Relaxed structures from a DFT study of a free-standing 1.24 nm thick (111) film of NiSi2 (Fm-3m); 12 atomic layers, both faces Si-terminated and cut 0.78 Å above the next Ni layer

They can include metastable forms, forms that only their symmetry keeps from distorting, and reference structures, such as a clean host or a free molecule. Many lattices were held, and may come from another functional.

A film (4 Ni and 8 Si atoms), relaxed in PBEsol:
12
Lattice="3.8064 0 0 1.9032 3.2965 0 0 0 25.9" pbc="T T F"
Si 3.806 2.198 7.605
Ni 1.903 1.099 8.31
Si 0 0 9.033
Si 1.903 1.099 10.61
Ni 0 0 11.386
Si 3.806 2.198 12.176
Si 0 0 13.724
Ni 3.806 2.198 14.514
Si 1.903 1.099 15.29
Si 3.806 2.198 16.867
Ni 1.903 1.099 17.59
Si 0 0 18.295

A film (4 Ni and 8 Si atoms), relaxed in r2SCAN:
12
Lattice="3.8064 0 0 1.9032 3.2965 0 0 0 25.9" pbc="T T F"
Si 3.806 2.198 7.621
Ni 1.903 1.099 8.328
Si 0 0 9.026
Si 1.903 1.099 10.61
Ni 0 0 11.393
Si 3.806 2.198 12.18
Si 0 0 13.72
Ni 3.806 2.198 14.507
Si 1.903 1.099 15.29
Si 3.806 2.198 16.874
Ni 1.903 1.099 17.572
Si 0 0 18.279
